Relaxed crystal structures

WP (Pnma), relaxed in PBEsol:
{"group": "Pnma", "cell": {"a": 5.685, "b": 3.225, "c": 6.226}, "sites": [["W", "4c", 0.0131, 0.25, 0.1883], ["P", "4c", 0.1817, 0.25, 0.5647]]}

HoWC2 (Pnma), relaxed in r2SCAN:
{"group": "Pnma", "cell": {"a": 5.698, "b": 3.353, "c": 10.743}, "sites": [["Ho", "4c", 0.0866, 0.25, 0.1372], ["W", "4c", 0.402, 0.25, 0.889], ["C", "4c", 0.1589, 0.25, 0.7529], ["C", "4c", 0.2239, 0.25, 0.4838]]}
